Relaxed structures: amorphous Sb22Ge15Se63

A learned potential made each cell by melting and quenching, and DFT then relaxed it at 0 K.

A cell of the glass, with its volume free (15 Ge, 22 Sb and 63 Se atoms), relaxed in r2SCAN+rVV10:
100
Lattice="14.6506 0 0 0 14.6506 0 0 0 14.6506" pbc="T T T"
Se 4.599 11.794 0.083
Sb 7.779 7.638 0.774
Ge 13.302 3.126 0.865
Sb 2.28 12.567 0.862
Se 11.374 4.525 0.971
Se 6.049 0.289 1.192
Ge 3.702 0.885 1.284
Sb 11.066 9.504 1.413
Sb 13.801 14.512 1.44
Se 7.391 10.121 1.642
Se 3.367 3.183 1.72
Se 13.354 8.257 1.702
Se 3.359 8.706 1.664
Ge 5.044 10.328 1.884
Sb 9.903 2.609 2.145
Se 11.317 14.087 2.157
Se 7.893 4.231 2.339
Se 14.284 2.096 2.724
Se 2.852 14.12 2.947
Sb 12.368 6.411 3.228
Se 5.459 6.169 3.293
Se 10.078 7.455 3.292
Sb 6.396 2.556 3.633
Se 1.624 6.19 3.931
Se 8.182 0.586 3.998
Se 11.067 10.69 4.142
Se 4.534 11.104 4.09
Ge 11.929 12.867 4.091
Sb 3.655 7.922 4.171
Se 14.357 12.926 4.154
Se 11.016 3.145 4.45
Se 7.585 9.112 4.927
Sb 13.81 9.995 5.072
Sb 6.814 11.546 5.315
Ge 9.959 1.295 5.419
Sb 6.748 6.043 5.548
Ge 0.733 7.087 5.947
Se 12.991 7.511 5.851
Se 6.372 3.473 6.057
Se 11.117 13.962 6.056
Se 1.571 9.256 6.262
Sb 3.307 4.537 6.533
Sb 9.471 8.972 6.716
Se 1.311 1.58 6.861
Sb 14.177 13.394 6.9
Se 4.679 6.7 7.013
Se 12.919 11.142 7.251
Se 12.849 2.804 7.394
Se 5.403 11.348 7.522
Se 9.06 1.714 7.564
Se 1.21 5.642 7.726
Se 9.202 11.4 7.675
Se 1.94 12.484 7.741
Sb 3.619 1.057 8.014
Se 7.612 8.165 8.437
Ge 10.811 2.954 8.578
Se 10.015 5.178 8.65
Ge 7.261 10.504 8.698
Se 3.963 3.472 8.861
Sb 0.077 2.04 9.099
Sb 12.296 6.252 9.324
Se 11.002 8.429 9.74
Se 14.542 9.26 9.745
Se 13.842 14.231 9.816
Ge 1.427 13.295 9.874
Se 7.307 2.372 10.116
Se 9.248 13.756 10.265
Se 2.699 0.616 10.4
Se 5.972 5.84 10.463
Se 11.236 2.175 10.795
Se 3.59 8.377 10.836
Se 11.684 11.591 10.852
Se 6.917 10.638 11.03
Se 1.616 5.181 11.132
Ge 9.073 1.275 11.213
Ge 1.599 9.627 11.286
Sb 12.649 9.322 11.596
Ge 6.885 4.1 11.693
Sb 7.894 7.293 11.728
Se 2.049 11.944 11.734
Ge 7.872 12.654 11.861
Se 12.304 5.976 11.952
Se 5.863 13.914 12.086
Sb 14.1 4.19 12.158
Ge 2.536 6.972 12.442
Se 8.676 5.026 12.868
Sb 11.405 12.775 13.14
Se 5.518 3.064 13.42
Se 1.041 8.575 13.372
Se 6.146 8.134 13.471
Ge 6.552 0.926 13.615
Se 8.909 1.301 13.582
Se 8.976 12.023 13.848
Sb 2.626 3.595 13.893
Se 2.47 0.108 14.046
Se 12.89 1.339 14.039
Se 9.955 8.029 14.017
Se 3.84 5.868 14.088
Se 12.841 11.161 14.532
Se 0.155 4.831 14.626

A cell of the glass, with its volume free (15 Ge, 22 Sb and 63 Se atoms), relaxed in r2SCAN+rVV10:
100
Lattice="14.691 0 0 0 14.691 0 0 0 14.691" pbc="T T T"
Se 2.164 6.3 0.17
Se 2.844 13.931 0.209
Sb 4.768 6.487 0.506
Se 8.481 10.086 0.625
Se 10.802 3.826 0.771
Ge 0.733 0.112 0.862
Sb 13.788 7.666 0.971
Se 11.16 7.783 0.997
Se 6.705 13.556 1.025
Ge 8.712 0.162 1.098
Sb 8.244 3.754 1.319
Se 4.703 9.397 1.439
Se 10.643 13.521 1.394
Sb 1.076 11.169 1.459
Se 13.995 13.043 1.528
Se 13.703 9.828 2.488
Se 1.523 1.335 2.725
Se 14.029 4.508 2.672
Sb 11.098 5.425 2.817
Sb 4.547 12.21 2.766
Se 8.416 1.636 2.913
Se 8.477 5.654 3.139
Se 12.201 0.995 3.351
Ge 14.181 2.339 3.402
Se 1.521 7.475 3.392
Se 2.197 11.543 3.771
Se 4.48 14.444 4.263
Se 6.29 11.247 4.516
Se 4.902 7.067 4.641
Se 6.138 3.338 4.772
Se 12.492 7.482 5.008
Se 2.54 3.978 5.065
Ge 2.703 6.353 5.13
Sb 0.194 8.877 5.115
Ge 12.048 1.872 5.547
Se 11.148 4.108 5.502
Se 11.364 11.107 5.657
Ge 5.945 13.282 5.667
Se 14.396 2.265 5.868
Se 14.278 13.036 5.94
Sb 13.635 5.018 6.028
Sb 6.414 5.532 6.143
Se 8.783 8.124 6.144
Se 7.819 14.652 6.207
Ge 11.029 8.88 6.315
Ge 6.564 1.93 6.616
Se 2.446 10.301 6.724
Sb 2.177 12.924 6.696
Se 1.447 7.193 6.958
Se 11.156 0.655 7.323
Ge 3.303 3.541 7.322
Sb 13.264 11.193 7.457
Se 4.429 1.436 7.57
Sb 5.632 10.202 7.827
Se 8.137 3.208 7.871
Se 5.127 12.762 7.888
Se 4.645 5.316 8.098
Sb 13.428 0.001 8.456
Se 12.929 5.004 8.545
Ge 8.912 8.584 8.501
Se 1.462 2.986 8.689
Se 11.311 8.68 8.673
Ge 2.117 10.311 9.119
Se 7.93 10.669 9.064
Se 1.54 12.639 9.249
Se 12.189 12.602 9.348
Sb 0.636 5.369 9.486
Se 7.967 6.901 9.834
Ge 8.089 2.194 10.024
Se 0.322 9.069 10.007
Se 4.233 9.77 10.026
Se 8.969 0.015 10.2
Se 13.009 1.582 10.637
Se 5.928 2.033 10.988
Se 9.703 3.43 11.229
Se 3.363 5.084 11.151
Se 2.144 1.127 11.422
Sb 5.839 4.493 11.754
Se 14.568 4.979 12
Sb 8.105 8.499 12.002
Se 10.716 8.796 12.016
Ge 14.61 0.652 12.089
Sb 10.286 1.045 12.234
Sb 1.375 7.906 12.263
Sb 2.568 13.373 12.303
Se 14.68 12.989 12.352
Se 5.698 11.479 12.724
Se 9.266 12.45 12.696
Se 5.158 7.654 12.885
Se 2.37 10.238 13.049
Sb 2.158 4.127 13.226
Sb 10.918 6.551 13.35
Se 13.857 8.82 13.354
Se 8.348 6.454 13.611
Se 8.26 1.471 13.865
Ge 4.536 9.752 13.859
Se 14.205 1.673 14.211
Se 5.102 3.944 14.176
Ge 7.478 11.919 14.199
Sb 10.672 11.336 14.588

A cell of the glass, with its volume free (15 Ge, 22 Sb and 63 Se atoms), relaxed in r2SCAN+rVV10:
100
Lattice="14.636 0 0 0 14.636 0 0 0 14.636" pbc="T T T"
Sb 1.954 11.499 0.133
Se 6.887 8.555 0.191
Ge 0.131 7.776 0.415
Se 11.849 3.089 0.65
Se 9.819 14.28 0.892
Se 4.405 11.375 1.071
Sb 14.029 1.823 1.27
Ge 7.654 0.491 1.369
Se 9.357 6.19 1.366
Se 12.542 10.72 1.511
Se 12.84 7.088 1.589
Sb 4.048 8.387 1.638
Ge 13.653 12.809 1.616
Se 4.033 2.117 1.703
Se 8.19 9.899 1.71
Se 3.342 5.647 2.027
Se 1.42 8.881 2.076
Se 8.17 2.651 2.208
Se 0.615 3.876 2.22
Se 1.299 12.945 2.183
Sb 10.601 1.659 2.439
Ge 8.855 7.953 2.939
Se 6.7 13.793 3.078
Sb 4.86 3.905 3.395
Se 12.619 13.751 3.515
Sb 13.374 4.657 3.793
Se 6.959 6.754 3.848
Sb 11.966 11.085 4.048
Sb 9.035 13.939 4.197
Se 9.414 11.4 4.332
Se 10.624 8.382 4.357
Se 0.72 6.038 4.826
Se 13.613 2.351 5.041
Se 3.596 7.703 5.139
Se 2.337 11.266 5.079
Se 3.096 3.472 5.32
Se 4.166 14.283 5.426
Ge 5.919 7.922 5.647
Sb 13.84 7.99 5.557
Se 9.791 3.115 5.852
Se 6.45 10.185 6.031
Se 6.454 2.928 6.249
Ge 4.367 1.804 6.452
Ge 2.429 13.126 6.56
Se 8.212 13.997 6.658
Sb 3.035 9.567 6.91
Sb 12.139 2.974 7.037
Se 12.666 6.113 6.972
Ge 8.312 1.672 7.052
Se 0.325 14.124 7.097
Sb 10.319 7.082 7.612
Se 0.58 8.889 7.589
Se 6.348 6.872 7.737
Se 11.792 0.524 7.922
Se 11.116 9.506 7.985
Sb 7.449 9.188 8.353
Se 3.832 1.426 8.7
Se 2.904 12.363 8.799
Sb 1.664 6.298 8.956
Sb 6.026 12.426 9.125
Ge 0.822 13.477 9.35
Se 8.306 1.706 9.441
Sb 4.536 3.755 9.648
Se 8.664 12.176 9.592
Ge 10.659 1.395 9.815
Se 5.498 9.995 9.884
Sb 11.896 12.587 10.063
Se 14.018 6.336 10.221
Sb 11.198 8.115 10.206
Se 11.575 3.562 10.274
Se 14.329 11.763 10.511
Se 2.227 4.279 10.604
Se 2.485 8.15 10.648
Se 0.582 0.761 10.689
Se 7.973 5.337 11.031
Se 8.701 8.542 11.255
Se 5.306 13.515 11.31
Ge 9.055 10.864 11.552
Se 11.213 14.609 11.612
Se 5.271 2.513 11.838
Ge 9.997 4.384 11.858
Ge 0.651 7.379 11.942
Se 11.377 11.02 12.033
Sb 7.639 14.14 12.255
Ge 7.016 3.894 12.681
Se 11.633 5.823 12.816
Ge 0.635 0.004 12.98
Se 14.145 9.1 13.142
Se 9.024 2.713 13.228
Se 2.676 13.533 13.246
Sb 5.376 10.24 13.49
Se 8.075 11.842 13.495
Se 0.689 2.257 13.72
Se 3.689 8.197 13.714
Se 1.002 5.922 13.814
Se 13.352 13.485 13.941
Se 6.14 0.413 14.209
Sb 3.797 4.036 14.549
Se 6.206 5.037 14.566
Sb 10.909 7.662 14.559

A cell of the glass, with its volume free (15 Ge, 22 Sb and 63 Se atoms), relaxed in r2SCAN+rVV10:
100
Lattice="14.4731 0 0 0 14.4731 0 0 0 14.4731" pbc="T T T"
Sb 6.384 3.141 0.461
Se 5.202 5.573 0.49
Sb 8.575 13.535 0.479
Se 11.282 5.13 0.754
Se 13.094 1.634 0.941
Ge 4.862 13.341 0.919
Se 1.749 9.741 1.132
Sb 13.596 9.937 1.103
Se 10.38 9.05 1.214
Sb 1.544 14.004 1.185
Sb 7.972 10.285 1.307
Ge 12.26 13.836 1.344
Se 1.418 5.379 1.423
Sb 8.869 5.706 1.409
Se 6.381 8.364 2.049
Se 6.705 14.108 2.189
Se 8.161 3.292 2.349
Ge 3.652 5.413 2.283
Se 10.181 14.33 2.375
Se 3.297 12.628 2.538
Se 13.778 12.766 2.755
Se 1.787 1.478 2.936
Ge 14.021 2.115 3.107
Se 13.369 8.275 3.111
Ge 11.079 8.758 3.442
Se 4.262 3.585 3.644
Se 13.516 4.286 3.835
Se 3.531 7.213 3.806
Se 6.811 9.521 4.088
Se 10.084 6.783 4.304
Se 10.469 10.751 4.617
Se 6.955 5.597 4.82
Se 12.949 0.899 5.01
Se 9.976 3.052 5.181
Se 5.225 13.309 5.382
Sb 4.454 5.436 5.565
Se 1.263 9.825 5.59
Sb 8.051 7.704 5.737
Se 1.656 13.253 5.697
Se 8.978 13.899 5.843
Sb 12.366 3.32 6.041
Sb 4.674 10.747 6.039
Se 1.876 2.537 6.384
Se 12.781 8.4 6.672
Ge 11.341 10.289 6.776
Sb 0.33 0.548 6.938
Ge 7.029 13.097 6.879
Se 0.528 6.025 7.002
Ge 1.79 8.068 7.115
Se 7.048 10.704 7.121
Sb 9.045 1.658 7.232
Se 5.801 3.073 7.326
Se 4.14 8.02 7.322
Se 12.251 12.413 7.342
Se 9.846 5.862 7.632
Sb 1.006 11.528 7.56
Ge 4.598 0.792 7.681
Se 11.358 1.37 8.447
Ge 11.333 7.601 8.37
Se 3.558 11.609 8.513
Se 10.012 9.587 8.638
Ge 2.157 2.994 8.724
Se 6.523 14.142 8.945
Se 3.223 5.069 8.978
Se 0.913 8.878 9.215
Se 14.355 3.238 9.514
Se 6.346 6.453 9.488
Ge 8.638 5.764 9.695
Sb 0.403 6.048 9.692
Sb 5.537 3.825 9.766
Ge 12.093 12.375 9.757
Se 3.213 1.244 9.859
Sb 3.416 9.391 10.03
Se 8.395 3.52 10.148
Se 12.35 6.677 10.266
Se 6.43 10.005 10.452
Se 13.841 13.828 10.516
Se 9.949 12.896 10.559
Sb 9.867 1.104 10.717
Se 12.674 10.436 11.012
Se 9.423 7.339 11.291
Sb 7.003 7.974 12.009
Se 2.322 10.839 12.015
Se 11.586 2.527 12.093
Sb 0.328 2.631 12.117
Sb 7.032 11.867 12.233
Sb 13.873 12.153 12.538
Se 2.799 3.466 12.598
Se 2.891 7.235 12.62
Se 13.986 5.003 12.837
Se 8.629 9.981 13.185
Se 8.095 0.913 13.256
Se 13.724 8.403 13.318
Ge 1.53 9.025 13.374
Se 8.175 4.505 13.499
Ge 1.766 5.335 13.58
Se 11.608 12.985 13.718
Se 3.745 0.426 14.112
Se 5.428 11.284 14.224
Sb 10.229 2.816 14.397

A cell of the glass, with its volume free (15 Ge, 22 Sb and 63 Se atoms), relaxed in r2SCAN+rVV10:
100
Lattice="14.5686 0 0 0 14.5686 0 0 0 14.5686" pbc="T T T"
Se 11.224 11.752 0.081
Se 5.604 8.209 0.331
Sb 4.401 11.395 0.405
Sb 4.908 2.356 0.868
Se 0.496 14.072 1.042
Sb 12.921 4.237 1.448
Ge 1.673 1.49 1.577
Se 7.555 0.156 1.711
Se 11.376 1.123 1.75
Se 9.056 3.74 1.841
Se 5.088 4.759 1.971
Se 0.394 5.843 2.007
Ge 10.198 10.855 2.041
Se 7.875 10.642 2.266
Se 11.318 8.825 2.535
Se 7.81 7.144 2.568
Ge 9.188 1.501 2.699
Se 14.262 11.008 2.808
Se 3.646 1.37 2.918
Se 14.517 2.361 3.012
Ge 7.256 4.863 2.96
Ge 0.87 13.021 3.159
Se 10.684 12.53 3.646
Se 3.167 12.727 3.632
Sb 1.443 4.388 3.835
Sb 8.108 12.82 3.764
Ge 9.772 7.605 3.859
Sb 2.831 10.069 3.875
Se 3.245 7.082 4.304
Se 14.203 8.056 4.255
Se 11.021 5.619 4.418
Se 5.341 10.155 4.544
Se 9.124 1.124 5.051
Se 14.427 13.877 5.133
Sb 6.539 1.839 5.23
Se 7.189 4.434 5.262
Sb 13.87 10.439 5.357
Ge 12.963 6.537 5.514
Sb 5.497 7.744 5.511
Se 9.084 8.74 5.837
Se 14.347 4.651 5.905
Sb 2.035 0.425 6.104
Se 1.729 10.322 6.248
Se 5.729 13.412 6.289
Ge 7.99 12.284 6.685
Sb 2.179 6.96 6.79
Se 3.36 4.52 6.891
Se 11.793 14.472 7.061
Sb 9.824 6.725 7.344
Se 12.339 7.374 7.631
Se 6.021 2.287 7.721
Se 4.225 8.297 7.727
Sb 12.265 2.314 7.898
Se 0.738 1.681 8.048
Se 11.043 11.02 7.993
Se 2.867 13.394 8
Se 8.692 14.172 8.126
Se 7.102 10.669 8.378
Se 9.795 3.27 8.57
Sb 6.167 14.417 8.62
Ge 3.928 4.961 9.137
Se 6.07 5.999 9.109
Se 14.117 12.398 9.177
Ge 9.223 10.274 9.309
Sb 11.593 13.239 9.34
Ge 1.056 14.232 9.301
Se 1.696 5.781 9.631
Se 9.189 7.874 9.653
Se 0.889 9.324 10.309
Se 12.564 1.68 10.416
Ge 10.29 2.405 10.677
Sb 6.826 4.082 10.709
Se 4.311 3.32 10.826
Se 13.024 5.736 10.776
Se 3.496 11.767 10.808
Ge 1.937 7.484 11.292
Se 8.82 0.654 11.375
Se 9.088 11.422 11.408
Se 1.472 0.378 11.534
Se 4.243 7.849 11.481
Sb 3.967 14.141 11.696
Se 12.28 9.255 11.871
Sb 10.979 6.995 11.997
Sb 1.264 11.306 12.039
Se 10.042 3.959 12.438
Sb 6.859 9.091 12.778
Se 7.01 5.451 12.946
Ge 13.811 5.477 12.965
Ge 10.471 10.25 12.992
Se 6.36 11.563 13.275
Se 1.224 6.722 13.422
Sb 4.589 6.232 13.527
Sb 8.6 2.075 13.622
Se 13.807 3.233 13.775
Se 9.157 8.588 14.049
Se 10.622 0.564 14.144
Se 2.304 10.107 14.113
Se 3.895 13.877 14.291
Se 2.507 2.874 14.417
Se 12.261 6.557 14.446

A cell of the glass, with its volume free (15 Ge, 22 Sb and 63 Se atoms), relaxed in r2SCAN+rVV10:
100
Lattice="14.5297 0 0 0 14.5297 0 0 0 14.5297" pbc="T T T"
Se 1.07 0.883 0.02
Se 2.574 4.687 0.094
Se 7.02 2.048 0.307
Se 8.061 11.972 0.29
Se 4.897 14.046 0.276
Sb 13.652 3.618 0.584
Se 2.65 10.991 0.787
Sb 10.421 11.01 0.89
Se 12.424 5.937 0.982
Se 13.377 9.749 1.101
Se 9.419 4.975 1.397
Se 1.668 7.645 1.42
Se 6.307 8.599 1.748
Ge 4.003 12.585 1.864
Se 12.109 2.124 2.149
Sb 7.167 3.859 2.138
Ge 2.611 4.294 2.407
Se 14.191 13.19 2.354
Se 3.537 2.118 2.532
Sb 0.903 10.893 2.768
Sb 14.095 6.799 2.855
Se 10.332 13.685 2.896
Ge 10.533 3.665 3.025
Se 6.034 11.948 2.979
Se 0.461 4.381 3.462
Se 4.099 5.784 3.501
Se 2.767 12.999 3.924
Se 8.656 2.597 4.002
Se 3.895 9.27 4.164
Se 8.675 10.303 4.28
Se 12.527 10.582 4.353
Sb 12.469 13.176 4.361
Se 11.442 5.343 4.501
Ge 4.504 11.494 4.711
Sb 8.607 12.916 4.678
Se 5.811 0.865 5.468
Se 1.013 7.159 5.585
Ge 10.587 10.398 5.702
Se 2.356 2.875 5.91
Sb 3.3 5.418 5.96
Ge 2.446 8.928 6.001
Sb 8.214 6.406 6.165
Se 11.183 1.832 6.262
Se 1.246 10.916 6.544
Ge 11.341 4.196 6.578
Se 6.046 5.04 6.666
Se 10.24 12.509 6.721
Ge 3.985 1.428 6.829
Se 5.194 11.811 6.937
Se 11.211 8.602 7.062
Sb 7.373 2.064 7.296
Sb 13.534 1.587 7.43
Se 2.303 14.383 7.601
Se 13.362 4.737 7.653
Se 4.007 8.296 7.72
Se 7.529 8.389 7.75
Ge 2.976 12.088 7.738
Se 13.537 13.47 7.764
Se 9.475 4.907 7.892
Se 8.232 0.123 8.835
Se 5.152 2.277 8.798
Ge 9.596 8.722 8.834
Se 0.357 7.896 9.114
Sb 4.748 5.074 9.413
Ge 2.51 8.831 9.465
Se 13.031 10.561 9.701
Se 12.573 1.74 9.823
Se 2.783 11.173 9.936
Sb 12.207 12.96 9.939
Se 6.907 6.238 10.182
Se 10.627 7.225 10.332
Se 9.333 10.597 10.276
Sb 12.88 4.239 10.38
Se 1.018 4.304 10.517
Sb 7.099 0.667 11.126
Ge 0.931 6.625 11.051
Se 3.177 7.469 11.325
Se 6.062 12.779 11.293
Se 3.17 0.685 11.381
Se 14.49 13.281 11.387
Sb 11.377 9.492 11.526
Se 8.853 3.66 11.691
Se 4.735 3.88 11.808
Sb 0.591 1.261 12.018
Ge 6.858 4.858 12.109
Se 9.24 0.034 12.444
Se 0.74 10.026 12.502
Sb 3.831 13.026 12.549
Se 5.919 9.451 12.746
Se 12.509 2.763 12.905
Se 13.934 6.608 12.908
Se 11.505 12.213 13.288
Sb 9.469 2.238 13.829
Sb 14.057 12.023 13.804
Se 7.031 6.028 14.135
Ge 0.253 8.461 14.19
Sb 4.944 7.599 14.304
Se 9.652 8.732 14.267
Sb 3.426 2.138 14.442
Ge 7.493 9.706 14.508
